Relaxed surfaces of FeTi2O5 (Cmcm)

Miller indices refer to the conventional cell with roughly a = 3.8 Å, b = 9.7 Å, c = 10.1 Å. A slab's termination, or an adsorbate's site, needn't be the most stable one. Unless it was free, the lattice is the bulk crystal's, which may come from another functional.

A (110) slab (8 Fe, 40 O and 16 Ti atoms), relaxed in r2SCAN+U:
64
Lattice="5.2551 0 0 0 10.1263 0 0 0 27.3732" pbc="T T F"
O 2.622 0.526 6.215
O 2.63 4.551 6.21
O 1.742 7.598 6.383
Fe 1.635 2.532 6.701
O 0.27 1.105 6.824
O 0.276 3.964 6.822
Ti 1.269 5.789 6.855
Ti 1.265 9.405 6.856
O 4.738 6.205 7.349
O 4.733 8.99 7.342
Ti 3.926 0.636 7.543
Ti 3.928 4.436 7.539
Fe 3.405 7.598 7.826
O 3.256 2.537 7.91
O 2.234 5.803 8.377
O 2.229 9.391 8.379
O 4.157 0.559 9.548
O 4.157 4.511 9.55
Fe 3.073 2.531 9.983
O 3.284 7.596 9.983
Ti 2.575 5.761 10.308
Ti 2.571 9.427 10.308
O 1.728 1.133 10.482
O 1.728 3.933 10.481
O 0.914 6.218 10.898
O 0.914 8.973 10.9
Ti 0.068 0.668 11.079
Ti 0.069 4.404 11.077
O 4.67 2.532 11.357
Fe 4.823 7.597 11.37
O 3.714 5.684 11.81
O 3.714 9.509 11.811
O 0.322 0.542 13.032
O 0.318 4.522 13.03
Fe 4.419 2.534 13.406
O 4.642 7.595 13.479
Ti 3.99 5.746 13.77
Ti 3.993 9.441 13.766
O 3.123 1.135 13.912
O 3.12 3.93 13.913
O 2.325 6.199 14.428
O 2.327 8.994 14.427
Ti 1.486 0.658 14.529
Ti 1.479 4.408 14.53
O 0.714 2.534 14.698
Fe 0.955 7.597 14.891
O 5.126 5.642 15.298
O 5.127 9.547 15.302
O 1.697 0.901 16.464
O 1.688 4.169 16.468
Fe 0.2 2.53 16.612
O 0.689 7.589 16.963
Ti 5.244 5.698 17.33
Ti 5.246 9.486 17.323
O 4.417 1.116 17.396
O 4.407 3.947 17.381
Ti 2.655 0.799 18
Ti 2.649 4.265 18.001
O 3.654 6.143 18.083
Fe 2.321 7.597 18.139
O 3.66 9.042 18.075
O 1.285 5.524 18.617
O 1.297 9.654 18.606
O 2.414 2.531 18.664

A (110) slab with H2O added as an adsorbate (8 Fe, 2 H, 41 O and 16 Ti atoms), relaxed in r2SCAN+U with the first 18 atoms held:
67
Lattice="5.2551 0 0 0 10.1263 0 0 0 27.3732" pbc="T T F"
O 2.622 0.526 6.215
O 2.63 4.551 6.21
O 1.742 7.598 6.383
Fe 1.635 2.532 6.701
O 0.27 1.105 6.824
O 0.276 3.964 6.822
Ti 1.269 5.789 6.855
Ti 1.265 9.405 6.856
O 4.738 6.205 7.349
O 4.733 8.99 7.342
Ti 3.926 0.636 7.543
Ti 3.928 4.436 7.539
Fe 3.405 7.598 7.826
O 3.256 2.537 7.91
O 2.234 5.803 8.377
O 2.229 9.391 8.379
O 4.157 0.559 9.548
O 4.157 4.511 9.55
Fe 3.069 2.537 9.981
O 3.284 7.594 9.994
Ti 2.574 5.758 10.312
Ti 2.571 9.429 10.31
O 1.725 1.135 10.464
O 1.722 3.932 10.47
O 0.921 6.213 10.923
O 0.919 8.981 10.92
Ti 0.064 0.683 11.067
Ti 0.064 4.389 11.085
O 4.65 2.535 11.356
Fe 4.829 7.595 11.377
O 3.725 5.661 11.815
O 3.728 9.525 11.802
O 0.308 0.621 13.021
O 0.322 4.451 13.044
Fe 4.47 2.544 13.465
O 4.633 7.596 13.476
Ti 3.971 5.731 13.768
Ti 3.97 9.454 13.753
O 3.118 1.157 13.907
O 3.123 3.917 13.955
O 2.302 9 14.339
O 2.318 6.199 14.382
Ti 1.467 0.703 14.508
Ti 1.464 4.37 14.571
Fe 0.966 7.6 14.83
O 0.76 2.534 14.864
O 5.138 5.621 15.287
O 5.121 9.582 15.279
O 1.807 0.709 16.431
O 1.778 4.352 16.519
O 0.767 7.605 16.89
Fe 0.635 2.53 17.012
Ti 0.124 5.721 17.286
Ti 0.109 9.489 17.274
O 4.567 1.134 17.493
O 4.546 3.92 17.505
Ti 2.769 0.703 17.947
Ti 2.824 4.348 18.043
O 3.759 6.168 17.998
O 3.766 9.009 17.994
Fe 2.39 7.593 18.127
O 2.277 2.48 18.436
O 1.38 5.695 18.636
O 1.41 9.591 18.613
O 2.954 4.365 20.252
H 2.235 5.015 20.347
H 2.567 3.505 20.465

A (110) slab with H2O added as an adsorbate (8 Fe, 2 H, 41 O and 16 Ti atoms), relaxed in r2SCAN+U with the first 18 atoms held:
67
Lattice="5.2551 0 0 0 10.1263 0 0 0 27.3732" pbc="T T F"
O 2.622 0.526 6.215
O 2.63 4.551 6.21
O 1.742 7.598 6.383
Fe 1.635 2.532 6.701
O 0.27 1.105 6.824
O 0.276 3.964 6.822
Ti 1.269 5.789 6.855
Ti 1.265 9.405 6.856
O 4.738 6.205 7.349
O 4.733 8.99 7.342
Ti 3.926 0.636 7.543
Ti 3.928 4.436 7.539
Fe 3.405 7.598 7.826
O 3.256 2.537 7.91
O 2.234 5.803 8.377
O 2.229 9.391 8.379
O 4.157 0.559 9.548
O 4.157 4.511 9.55
Fe 3.07 2.547 9.978
O 3.285 7.593 10
Ti 2.564 5.753 10.302
Ti 2.576 9.433 10.307
O 1.726 1.14 10.453
O 1.72 3.932 10.484
O 0.916 6.213 10.924
O 0.927 8.987 10.926
Ti 0.069 0.692 11.065
Ti 0.064 4.384 11.114
O 4.644 2.536 11.359
Fe 4.837 7.603 11.375
O 3.713 5.643 11.81
O 3.739 9.537 11.793
O 0.317 0.645 13.017
O 0.309 4.443 13.071
Fe 4.482 2.577 13.479
O 4.624 7.598 13.459
Ti 3.923 5.736 13.727
Ti 3.982 9.463 13.735
O 3.134 1.175 13.896
O 3.123 3.929 14.041
O 2.276 6.218 14.331
O 2.31 9.012 14.302
Ti 1.489 0.722 14.496
Ti 1.466 4.389 14.666
Fe 0.965 7.641 14.812
O 0.785 2.541 14.899
O 5.083 5.648 15.272
O 5.132 9.571 15.262
O 1.841 0.649 16.405
O 1.693 4.476 16.593
O 0.777 7.596 16.878
Fe 0.652 2.606 17.018
Ti 0.017 5.766 17.161
Ti 0.157 9.514 17.247
O 4.607 1.157 17.441
O 4.553 3.956 17.575
O 3.656 6.226 17.808
Ti 2.824 0.704 17.906
O 3.847 9.043 18.025
Fe 2.393 7.698 18.147
Ti 2.871 4.337 18.229
O 2.297 2.459 18.342
O 1.473 9.564 18.591
O 1.278 5.811 18.739
H 0.974 5.69 19.644
O 3.123 4.442 20.061
H 3.226 3.64 20.581

A (110) slab with H2O added as an adsorbate (8 Fe, 2 H, 41 O and 16 Ti atoms), relaxed in r2SCAN+U with the first 18 atoms held:
67
Lattice="5.2551 0 0 0 10.1263 0 0 0 27.3732" pbc="T T F"
O 2.622 0.526 6.215
O 2.63 4.551 6.21
O 1.742 7.598 6.383
Fe 1.635 2.532 6.701
O 0.27 1.105 6.824
O 0.276 3.964 6.822
Ti 1.269 5.789 6.855
Ti 1.265 9.405 6.856
O 4.738 6.205 7.349
O 4.733 8.99 7.342
Ti 3.926 0.636 7.543
Ti 3.928 4.436 7.539
Fe 3.405 7.598 7.826
O 3.256 2.537 7.91
O 2.234 5.803 8.377
O 2.229 9.391 8.379
O 4.157 0.559 9.548
O 4.157 4.511 9.55
Fe 3.069 2.547 9.978
O 3.283 7.592 10.001
Ti 2.56 5.752 10.303
Ti 2.573 9.432 10.307
O 1.725 1.139 10.453
O 1.718 3.932 10.484
O 0.913 6.212 10.926
O 0.925 8.987 10.928
Ti 0.067 0.693 11.065
Ti 0.06 4.383 11.115
O 4.641 2.536 11.36
Fe 4.834 7.602 11.374
O 3.71 5.64 11.811
O 3.738 9.538 11.792
O 0.312 0.65 13.017
O 0.304 4.439 13.074
Fe 4.478 2.577 13.486
O 4.617 7.596 13.46
Ti 3.913 5.732 13.731
Ti 3.977 9.463 13.732
O 3.129 1.175 13.898
O 3.114 3.927 14.045
O 2.265 6.217 14.332
O 2.302 9.011 14.294
Ti 1.484 0.721 14.496
Ti 1.453 4.388 14.668
Fe 0.957 7.644 14.807
O 0.78 2.539 14.912
O 5.069 5.639 15.275
O 5.124 9.572 15.258
O 1.839 0.631 16.402
O 1.678 4.488 16.602
O 0.768 7.596 16.869
Fe 0.642 2.614 17.028
Ti 0.013 5.778 17.162
Ti 0.155 9.518 17.243
O 4.607 1.159 17.437
O 4.555 3.96 17.628
O 3.645 6.235 17.783
Ti 2.822 0.703 17.901
O 3.847 9.047 18.029
Fe 2.389 7.709 18.139
Ti 2.859 4.345 18.228
O 2.296 2.458 18.322
O 1.469 9.559 18.589
O 1.275 5.83 18.745
H 1.004 5.704 19.66
O 3.037 4.474 20.07
H 3.477 3.745 20.516

A (110) slab with NH3 added as an adsorbate (8 Fe, 3 H, 1 N, 40 O and 16 Ti atoms), relaxed in r2SCAN+U with the first 18 atoms held:
68
Lattice="5.2551 0 0 0 10.1263 0 0 0 27.3732" pbc="T T F"
O 2.622 0.526 6.215
O 2.63 4.551 6.21
O 1.742 7.598 6.383
Fe 1.635 2.532 6.701
O 0.27 1.105 6.824
O 0.276 3.964 6.822
Ti 1.269 5.789 6.855
Ti 1.265 9.405 6.856
O 4.738 6.205 7.349
O 4.733 8.99 7.342
Ti 3.926 0.636 7.543
Ti 3.928 4.436 7.539
Fe 3.405 7.598 7.826
O 3.256 2.537 7.91
O 2.234 5.803 8.377
O 2.229 9.391 8.379
O 4.157 0.559 9.548
O 4.157 4.511 9.55
Fe 3.07 2.538 9.981
O 3.284 7.596 9.993
Ti 2.573 5.758 10.311
Ti 2.57 9.429 10.31
O 1.723 1.136 10.463
O 1.723 3.933 10.474
O 0.919 6.214 10.92
O 0.918 8.982 10.918
Ti 0.064 0.683 11.068
Ti 0.064 4.391 11.087
O 4.651 2.535 11.359
Fe 4.83 7.596 11.374
O 3.723 5.665 11.813
O 3.723 9.526 11.804
O 0.313 0.611 13.023
O 0.316 4.457 13.043
Fe 4.469 2.553 13.463
O 4.638 7.603 13.472
Ti 3.968 5.736 13.764
Ti 3.977 9.449 13.751
O 3.124 1.161 13.905
O 3.124 3.925 13.965
O 2.311 6.208 14.368
O 2.314 9.003 14.356
Ti 1.477 0.71 14.504
Ti 1.463 4.384 14.572
Fe 0.965 7.607 14.843
O 0.761 2.535 14.851
O 5.133 5.644 15.279
O 5.131 9.573 15.289
O 1.813 0.726 16.435
O 1.743 4.366 16.505
O 0.783 7.588 16.921
Fe 0.632 2.556 16.994
Ti 0.113 5.702 17.286
Ti 0.131 9.502 17.267
O 4.581 1.149 17.499
O 4.509 3.921 17.463
Ti 2.787 0.722 17.947
O 3.717 6.185 17.958
O 3.804 9.034 18.02
Ti 2.791 4.34 18.067
Fe 2.416 7.637 18.091
O 2.272 2.49 18.446
O 1.448 9.584 18.606
O 1.311 5.567 18.681
H 4.54 4.761 20.122
N 3.566 4.474 20.187
H 3.512 3.613 20.717
H 3.052 5.197 20.675

A (110) slab (8 Fe, 40 O and 16 Ti atoms), relaxed in r2SCAN+U with the first 18 atoms held:
64
Lattice="5.2551 0 0 0 10.1263 0 0 0 27.3732" pbc="T T F"
O 2.622 0.526 6.215
O 2.63 4.551 6.21
O 1.742 7.598 6.383
Fe 1.635 2.532 6.701
O 0.27 1.105 6.824
O 0.276 3.964 6.822
Ti 1.269 5.789 6.855
Ti 1.265 9.405 6.856
O 4.738 6.205 7.349
O 4.733 8.99 7.342
Ti 3.926 0.636 7.543
Ti 3.928 4.436 7.539
Fe 3.405 7.598 7.826
O 3.256 2.537 7.91
O 2.234 5.803 8.377
O 2.229 9.391 8.379
O 4.157 0.559 9.548
O 4.157 4.511 9.55
Fe 3.071 2.534 9.981
O 3.286 7.597 9.989
Ti 2.574 5.763 10.311
Ti 2.573 9.429 10.311
O 1.725 1.135 10.47
O 1.725 3.933 10.469
O 0.92 6.215 10.917
O 0.919 8.979 10.917
Ti 0.066 0.678 11.073
Ti 0.066 4.392 11.073
O 4.656 2.534 11.357
Fe 4.829 7.597 11.378
O 3.724 5.677 11.811
O 3.724 9.518 11.811
O 0.316 0.6 13.027
O 0.315 4.468 13.028
Fe 4.465 2.533 13.454
O 4.647 7.596 13.486
Ti 3.979 5.742 13.766
Ti 3.979 9.45 13.765
O 3.121 1.149 13.912
O 3.121 3.916 13.912
O 2.321 6.197 14.377
O 2.319 8.995 14.375
Ti 1.47 0.7 14.522
Ti 1.47 4.367 14.523
O 0.751 2.533 14.834
Fe 0.975 7.597 14.863
O 5.141 5.62 15.295
O 5.139 9.574 15.296
O 1.818 0.757 16.451
O 1.817 4.308 16.451
O 0.783 7.597 16.934
Fe 0.638 2.53 17.001
Ti 0.11 5.693 17.297
Ti 0.108 9.496 17.297
O 4.561 1.142 17.492
O 4.563 3.923 17.487
Ti 2.772 0.731 17.979
Ti 2.775 4.334 17.979
O 3.77 6.163 18.023
O 3.762 9.027 18.016
Fe 2.406 7.591 18.13
O 2.301 2.534 18.463
O 1.418 5.578 18.618
O 1.411 9.621 18.62
